Relaxed structures: I41/a CaZnF4(101) on Pnnm FeAs2(001)

2 cells of CaZnF4(101) on 2 of FeAs2(001), with [010] along [100]; the film is strained by +0.0% and −1.7% in the plane and +1.2% along its normal. The learned potential PET-MAD placed the film on the substrate, for up to three pairs of terminations. DFT then relaxed up to 6 Å on each side of the interface, with the rest of the substrate held and the rest of the film rigid, and the same atoms of each slab alone.

The interface (64 As, 16 Ca, 64 F, 32 Fe and 16 Zn atoms), relaxed in r2SCAN+rVV10:
192
Lattice="5.2411 0 0 0 11.9042 0 0 0 56" pbc="T T F"
As 3.525 0.884 7.218
As 1.719 5.07 7.215
As 3.525 6.836 7.218
As 1.719 11.022 7.215
Fe 2.623 2.978 7.344
Fe 2.623 8.931 7.344
Fe 0.004 0.001 8.578
As 0.93 2.15 8.563
As 4.315 3.803 8.563
Fe 0.004 5.953 8.578
As 0.93 8.102 8.563
As 4.315 9.755 8.563
As 3.555 0.822 10.033
As 1.691 5.133 10.034
As 3.555 6.774 10.033
As 1.691 11.085 10.034
Fe 2.621 2.977 10.063
Fe 2.621 8.929 10.063
Fe 0.002 0.001 11.465
As 0.94 2.162 11.456
As 4.303 3.789 11.455
Fe 0.002 5.954 11.465
As 0.94 8.114 11.456
As 4.303 9.741 11.455
As 3.556 0.818 12.888
Fe 2.621 2.976 12.888
As 1.685 5.134 12.888
As 3.556 6.77 12.888
Fe 2.621 8.928 12.888
As 1.685 11.086 12.888
Fe 0 0 14.32
As 0.936 2.158 14.32
As 4.306 3.794 14.32
Fe 0 5.952 14.32
As 0.936 8.11 14.32
As 4.306 9.746 14.32
As 3.556 0.818 15.752
Fe 2.621 2.976 15.752
As 1.685 5.134 15.752
As 3.556 6.77 15.752
Fe 2.621 8.928 15.752
As 1.685 11.086 15.752
Fe 0 0 17.184
As 0.936 2.158 17.184
As 4.306 3.794 17.184
Fe 0 5.952 17.184
As 0.936 8.11 17.184
As 4.306 9.746 17.184
As 3.556 0.818 18.615
Fe 2.621 2.976 18.615
As 1.685 5.134 18.615
As 3.556 6.77 18.615
Fe 2.621 8.928 18.615
As 1.685 11.086 18.615
Fe 0 0 20.047
As 0.936 2.158 20.047
As 4.306 3.794 20.047
Fe 0 5.952 20.047
As 0.936 8.11 20.047
As 4.306 9.746 20.047
As 3.556 0.818 21.479
Fe 2.621 2.976 21.479
As 1.685 5.134 21.479
As 3.556 6.77 21.479
Fe 2.621 8.928 21.479
As 1.685 11.086 21.479
Fe 0 0 22.911
As 0.936 2.158 22.911
As 4.306 3.794 22.911
Fe 0 5.952 22.911
As 0.936 8.11 22.911
As 4.306 9.746 22.911
Fe 2.616 8.925 24.338
As 1.687 11.083 24.339
As 3.559 0.811 24.352
Fe 2.621 2.974 24.354
As 1.684 5.14 24.359
As 3.556 6.768 24.35
As 0.93 2.149 25.743
As 4.312 3.804 25.736
Fe 0.004 0 25.765
Fe 0 5.949 25.771
As 0.927 8.105 25.772
As 4.297 9.743 25.77
Fe 2.627 2.973 27.199
As 3.549 6.776 27.233
Fe 2.604 8.92 27.196
As 1.702 11.066 27.197
As 3.591 0.794 27.289
As 1.681 5.155 27.305
As 0.915 2.133 28.464
As 4.367 3.807 28.474
Fe 5.191 5.985 28.588
As 0.932 8.057 28.603
As 4.327 9.802 28.6
Fe 0.117 11.877 28.569
F 1.185 11.561 30.187
F 4.16 6.235 30.258
Zn 2.866 10.351 30.557
Zn 0.122 4.476 30.736
F 1.43 2.834 31.153
F 4.15 8.793 31.286
F 1.621 9.143 31.424
F 4.163 3.19 31.533
F 1.422 5.365 31.815
F 3.905 11.372 31.846
Ca 0.059 1.223 31.924
Ca 2.764 7.186 31.872
F 3.975 5.537 32.911
Ca 2.57 3.668 33.042
Ca 0.03 9.628 33.014
F 1.274 11.546 32.963
F 3.623 1.57 33.52
F 1.114 7.537 33.502
F 0.988 2.18 33.818
F 3.735 8.053 33.855
Zn 2.575 0.159 34.297
Zn 5.188 6.204 34.281
F 1.255 4.801 34.609
F 3.918 10.708 34.602
F 3.767 3.79 35.013
F 1.218 9.75 35.006
Zn 5.139 2.504 35.39
Zn 2.556 8.417 35.363
F 1.538 0.38 35.895
F 4.159 6.332 35.895
F 4.152 1.06 36.214
F 1.531 7.012 36.214
Ca 2.484 4.918 36.605
Ca 5.105 10.87 36.605
F 1.226 2.957 36.718
F 3.847 8.909 36.718
F 3.761 3.343 37.697
F 1.141 9.295 37.697
Ca 2.502 1.382 37.81
Ca 5.123 7.335 37.81
F 0.836 5.24 38.199
F 3.457 11.192 38.199
F 3.445 5.923 38.519
F 0.825 11.876 38.519
Zn 5.09 3.802 39.014
Zn 2.47 9.754 39.014
F 1.228 2.524 39.435
F 3.849 8.476 39.435
F 3.755 1.546 39.759
F 1.135 7.498 39.759
Zn 5.139 0.274 40.181
Zn 2.518 6.226 40.181
F 4.159 4.105 40.674
F 1.538 10.057 40.674
F 1.531 4.784 40.993
F 4.152 10.736 40.993
Ca 2.484 2.691 41.384
Ca 5.105 8.643 41.384
F 1.226 0.73 41.497
F 3.847 6.682 41.497
F 3.761 1.115 42.476
F 1.141 7.068 42.476
Ca 5.123 5.107 42.589
Ca 2.502 11.059 42.589
F 0.836 3.012 42.978
F 3.457 8.964 42.978
F 3.445 3.696 43.298
F 0.825 9.648 43.298
Zn 5.007 1.617 43.895
Zn 2.386 7.569 43.895
F 1.137 0.273 44.135
F 3.757 6.225 44.135
F 1.048 5.232 44.591
F 3.668 11.185 44.591
Zn 2.237 3.692 44.8
Zn 4.857 9.644 44.8
F 3.662 1.963 45.349
F 1.041 7.915 45.349
F 0.992 2.4 45.557
F 3.612 8.353 45.557
Ca 2.248 0.3 46.145
Ca 4.869 6.252 46.145
F 3.342 4.482 46.253
F 0.721 10.435 46.253
F 0.715 4.446 47.253
F 3.335 10.398 47.253
Ca 4.599 2.73 47.404
Ca 1.979 8.682 47.404
F 0.797 0.916 47.749
F 3.418 6.868 47.749
F 3.547 0.863 47.972
Zn 2.283 5.302 48.026
F 0.927 6.815 47.972
Zn 4.903 11.254 48.026
F 3.279 3.926 48.827
F 0.658 9.879 48.827

The strained slab of I41/a CaZnF4(101) alone (16 Ca, 64 F and 16 Zn atoms), relaxed in r2SCAN+rVV10:
96
Lattice="5.2411 0 0 0 11.9042 0 0 0 32" pbc="T T F"
F 1.747 0.126 6.789
F 4.367 6.078 6.789
F 1.469 3.192 7.644
Zn 0.129 4.699 7.571
F 4.09 9.144 7.644
Zn 2.749 10.651 7.571
F 4.221 3.15 7.845
F 1.601 9.102 7.845
Ca 0.418 1.326 8.206
Ca 3.038 7.278 8.207
F 1.686 5.565 8.344
F 4.306 11.518 8.345
F 4.296 5.534 9.349
F 1.675 11.486 9.35
Ca 2.777 3.763 9.46
Ca 0.156 9.715 9.46
F 4.034 1.653 10.026
F 1.414 7.605 10.026
F 1.367 2.104 10.252
F 3.987 8.056 10.252
Zn 2.788 0.367 10.796
Zn 0.168 6.319 10.796
F 1.356 4.777 11.007
F 3.977 10.729 11.007
F 3.894 3.789 11.46
F 1.273 9.741 11.459
Zn 0.021 2.445 11.71
Zn 2.642 8.397 11.71
F 1.58 0.365 12.298
F 4.2 6.317 12.298
F 4.193 1.045 12.617
F 1.572 6.997 12.617
Ca 2.525 4.903 13.008
Ca 5.146 10.855 13.008
F 1.267 2.942 13.122
F 3.888 8.895 13.122
F 3.802 3.328 14.101
F 1.182 9.28 14.101
Ca 2.544 1.368 14.213
Ca 5.164 7.32 14.213
F 0.877 5.225 14.603
F 3.498 11.177 14.603
F 3.487 5.909 14.923
F 0.866 11.861 14.923
Zn 5.131 3.787 15.418
Zn 2.511 9.739 15.418
F 1.27 2.509 15.839
F 3.89 8.461 15.839
F 3.796 1.531 16.162
F 1.176 7.484 16.162
Zn 5.18 0.259 16.585
Zn 2.559 6.211 16.585
F 4.2 4.09 17.077
F 1.58 10.042 17.077
F 1.572 4.769 17.396
F 4.193 10.722 17.396
Ca 2.525 2.676 17.787
Ca 5.146 8.628 17.787
F 1.267 0.715 17.9
F 3.888 6.667 17.9
F 3.802 1.101 18.88
F 1.182 7.053 18.88
Ca 5.164 5.092 18.992
Ca 2.544 11.044 18.992
F 0.877 2.998 19.381
F 3.498 8.95 19.381
F 3.487 3.681 19.701
F 0.866 9.633 19.701
Zn 5.048 1.602 20.299
Zn 2.427 7.554 20.299
F 1.178 0.258 20.538
F 3.799 6.21 20.538
F 1.089 5.218 20.994
F 3.709 11.17 20.994
Zn 2.278 3.677 21.204
Zn 4.899 9.629 21.204
F 3.703 1.948 21.752
F 1.083 7.9 21.752
F 1.033 2.386 21.96
F 3.653 8.338 21.96
Ca 2.289 0.285 22.548
Ca 4.91 6.237 22.548
F 3.383 4.468 22.657
F 0.762 10.42 22.657
F 0.756 4.431 23.656
F 3.376 10.383 23.656
Ca 4.641 2.715 23.808
Ca 2.02 8.667 23.808
F 0.838 0.901 24.153
F 3.459 6.854 24.153
F 3.589 0.848 24.376
Zn 2.324 5.287 24.429
F 0.968 6.8 24.376
Zn 4.944 11.239 24.429
F 3.32 3.912 25.23
F 0.699 9.864 25.23

The interface (64 As, 16 Ca, 64 F, 32 Fe and 16 Zn atoms), relaxed in r2SCAN+rVV10:
192
Lattice="5.2411 0 0 0 11.9042 0 0 0 56" pbc="T T F"
As 3.525 0.884 7.214
As 1.719 5.07 7.211
As 3.525 6.836 7.214
As 1.719 11.022 7.211
Fe 2.623 2.978 7.34
Fe 2.623 8.931 7.34
Fe 0.004 0.001 8.574
As 0.93 2.15 8.559
As 4.315 3.803 8.559
Fe 0.004 5.953 8.574
As 0.93 8.102 8.559
As 4.315 9.755 8.559
As 3.555 0.822 10.029
As 1.691 5.133 10.03
As 3.555 6.774 10.029
As 1.691 11.085 10.03
Fe 2.621 2.977 10.059
Fe 2.621 8.929 10.059
Fe 0.002 0.001 11.461
As 0.94 2.162 11.452
As 4.303 3.789 11.451
Fe 0.002 5.954 11.461
As 0.94 8.114 11.452
As 4.303 9.741 11.451
As 3.556 0.818 12.884
Fe 2.621 2.976 12.884
As 1.685 5.134 12.884
As 3.556 6.77 12.884
Fe 2.621 8.928 12.884
As 1.685 11.086 12.884
Fe 0 0 14.316
As 0.936 2.158 14.316
As 4.306 3.794 14.316
Fe 0 5.952 14.316
As 0.936 8.11 14.316
As 4.306 9.746 14.316
As 3.556 0.818 15.748
Fe 2.621 2.976 15.748
As 1.685 5.134 15.748
As 3.556 6.77 15.748
Fe 2.621 8.928 15.748
As 1.685 11.086 15.748
Fe 0 0 17.18
As 0.936 2.158 17.18
As 4.306 3.794 17.18
Fe 0 5.952 17.18
As 0.936 8.11 17.18
As 4.306 9.746 17.18
As 3.556 0.818 18.612
Fe 2.621 2.976 18.612
As 1.685 5.134 18.612
As 3.556 6.77 18.612
Fe 2.621 8.928 18.612
As 1.685 11.086 18.612
Fe 0 0 20.043
As 0.936 2.158 20.043
As 4.306 3.794 20.043
Fe 0 5.952 20.043
As 0.936 8.11 20.043
As 4.306 9.746 20.043
As 3.556 0.818 21.475
Fe 2.621 2.976 21.475
As 1.685 5.134 21.475
As 3.556 6.77 21.475
Fe 2.621 8.928 21.475
As 1.685 11.086 21.475
Fe 0 0 22.907
As 0.936 2.158 22.907
As 4.306 3.794 22.907
Fe 0 5.952 22.907
As 0.936 8.11 22.907
As 4.306 9.746 22.907
As 3.562 0.81 24.35
Fe 2.623 2.974 24.344
As 1.683 5.136 24.346
As 3.554 6.768 24.338
Fe 2.623 8.928 24.341
As 1.688 11.087 24.344
As 0.936 2.145 25.738
As 4.314 3.797 25.746
Fe 5.237 5.949 25.765
As 0.934 8.105 25.759
As 4.306 9.749 25.762
Fe 0.007 11.9 25.759
Fe 2.632 2.977 27.186
As 3.539 6.774 27.223
Fe 2.616 8.928 27.205
As 1.704 11.084 27.24
As 3.602 0.807 27.301
As 1.648 5.137 27.282
As 0.929 2.138 28.478
As 4.344 3.804 28.503
As 0.845 8.078 28.536
Fe 5.154 5.964 28.575
As 4.311 9.794 28.551
Fe 0.071 11.857 28.573
F 4.236 6.216 30.387
F 0.751 11.766 30.496
Ca 2.542 7.701 30.938
Ca 4.769 1.796 31.072
F 0.778 3.71 31.381
F 3.488 9.753 31.359
F 3.439 3.484 31.613
F 0.96 9.19 31.599
Zn 2.016 10.968 31.889
Zn 4.845 5.144 32.018
F 3.308 0.537 32.175
F 1.157 6.386 32.151
F 3.616 7.553 32.835
F 0.758 1.579 32.858
Zn 2.058 3.083 32.943
Zn 4.787 9.141 32.978
F 0.938 10.931 33.535
F 3.762 5.101 33.613
F 1.068 4.375 33.995
F 3.597 10.335 33.965
F 3.338 2.454 34.29
Ca 2.029 6.469 34.334
F 0.745 8.384 34.339
Ca 4.562 0.498 34.352
F 0.54 2.051 35.498
Ca 4.596 4.019 35.523
F 3.183 8.031 35.494
Ca 1.959 9.959 35.527
F 2.926 0.161 35.907
F 0.305 6.113 35.907
F 2.914 5.43 36.227
F 0.294 11.382 36.227
Zn 1.938 1.599 36.721
Zn 4.559 7.551 36.721
F 3.318 2.877 37.142
F 0.697 8.829 37.142
F 0.603 3.855 37.466
F 3.224 9.807 37.466
Zn 1.987 5.127 37.889
Zn 4.607 11.079 37.889
F 1.007 1.296 38.381
F 3.628 7.248 38.381
F 3.621 0.617 38.7
F 1 6.569 38.7
Ca 4.574 2.711 39.091
Ca 1.953 8.663 39.091
F 3.315 4.671 39.204
F 0.695 10.623 39.204
F 0.61 4.285 40.183
F 3.23 10.238 40.183
Ca 1.971 0.294 40.296
Ca 4.592 6.246 40.296
F 2.926 2.389 40.685
F 0.305 8.341 40.685
F 0.294 1.705 41.005
F 2.914 7.657 41.005
Zn 1.938 3.827 41.5
Zn 4.559 9.779 41.5
F 3.318 5.104 41.921
F 0.697 11.056 41.921
F 3.224 0.13 42.245
F 0.603 6.082 42.245
Zn 4.607 1.402 42.667
Zn 1.987 7.354 42.667
F 1.007 3.524 43.16
F 3.628 9.476 43.16
F 3.621 2.844 43.479
F 1 8.796 43.479
F 0.785 0.945 43.853
Ca 4.576 4.945 43.868
F 3.405 6.897 43.853
Ca 1.955 10.897 43.868
Ca 1.94 2.495 45.037
Ca 4.561 8.447 45.037
F 3.184 0.553 45.091
F 0.564 6.505 45.091
F 2.914 4.578 45.434
F 0.293 10.53 45.434
F 0.305 3.961 45.892
F 2.926 9.913 45.892
F 0.419 1.333 46.461
Zn 1.758 5.754 46.467
F 3.04 7.286 46.461
Zn 4.378 11.706 46.467
F 2.935 2.546 47.203
F 0.315 8.498 47.203
Zn 4.416 3.88 47.499
Zn 1.795 9.832 47.499
F 0.44 5.668 47.912
F 3.06 11.62 47.912
F 3.107 5.21 48.131
F 0.486 11.162 48.131
Ca 1.504 1.28 48.324
Ca 4.125 7.233 48.324
F 0.052 2.835 48.867
F 2.672 8.787 48.867

The strained slab of I41/a CaZnF4(101) alone (16 Ca, 64 F and 16 Zn atoms), relaxed in r2SCAN+rVV10:
96
Lattice="5.2411 0 0 0 11.9042 0 0 0 32" pbc="T T F"
F 1.275 0.159 6.825
F 3.895 6.111 6.825
Ca 5.06 1.708 7.373
Ca 2.439 7.66 7.373
F 0.839 3.735 7.567
F 3.459 9.687 7.566
F 3.51 3.279 7.79
F 0.889 9.231 7.79
Zn 4.767 5.062 8.197
Zn 2.146 11.014 8.197
F 3.632 0.438 8.493
F 1.011 6.39 8.493
F 0.904 1.655 9.236
Zn 2.182 3.188 9.226
F 3.524 7.607 9.236
Zn 4.802 9.14 9.226
F 3.643 4.985 9.805
F 1.022 10.937 9.805
F 1.028 4.363 10.263
F 3.648 10.315 10.263
F 3.377 2.437 10.603
F 0.756 8.389 10.603
Ca 4.622 0.495 10.66
Ca 2.001 6.447 10.66
F 0.534 2.044 11.848
Ca 4.604 3.996 11.827
F 3.154 7.996 11.848
Ca 1.983 9.948 11.827
F 2.941 0.146 12.215
F 0.321 6.098 12.215
F 2.93 5.415 12.535
F 0.309 11.367 12.535
Zn 1.954 1.584 13.03
Zn 4.575 7.536 13.03
F 3.334 2.862 13.451
F 0.713 8.814 13.451
F 0.619 3.84 13.775
F 3.24 9.792 13.775
Zn 2.003 5.112 14.197
Zn 4.623 11.064 14.197
F 1.023 1.281 14.69
F 3.643 7.234 14.69
F 3.636 0.602 15.008
F 1.016 6.554 15.008
Ca 4.589 2.696 15.4
Ca 1.969 8.648 15.4
F 3.331 4.656 15.513
F 0.711 10.608 15.513
F 0.625 4.271 16.492
F 3.246 10.223 16.492
Ca 1.987 0.279 16.605
Ca 4.607 6.231 16.605
F 2.941 2.374 16.994
F 0.321 8.326 16.994
F 0.309 1.69 17.314
F 2.93 7.642 17.314
Zn 1.954 3.812 17.809
Zn 4.575 9.764 17.809
F 3.334 5.089 18.23
F 0.713 11.041 18.23
F 3.24 0.115 18.554
F 0.619 6.067 18.554
Zn 4.623 1.387 18.976
Zn 2.003 7.34 18.976
F 1.023 3.509 19.468
F 3.643 9.461 19.468
F 3.636 2.829 19.787
F 1.016 8.781 19.787
F 0.8 0.929 20.162
Ca 4.591 4.93 20.177
F 3.421 6.882 20.162
Ca 1.971 10.882 20.177
Ca 1.956 2.48 21.346
Ca 4.576 8.432 21.346
F 3.2 0.538 21.4
F 0.58 6.49 21.4
F 2.93 4.563 21.742
F 0.309 10.515 21.742
F 0.321 3.946 22.201
F 2.941 9.898 22.201
F 0.435 1.319 22.77
Zn 1.773 5.739 22.776
F 3.055 7.271 22.77
Zn 4.394 11.691 22.776
F 2.951 2.531 23.511
F 0.331 8.483 23.511
Zn 4.432 3.865 23.808
Zn 1.811 9.818 23.808
F 0.456 5.652 24.221
F 3.076 11.605 24.221
F 3.123 5.195 24.44
F 0.502 11.147 24.44
Ca 1.52 1.266 24.633
Ca 4.141 7.218 24.633
F 0.068 2.82 25.175
F 2.688 8.772 25.175
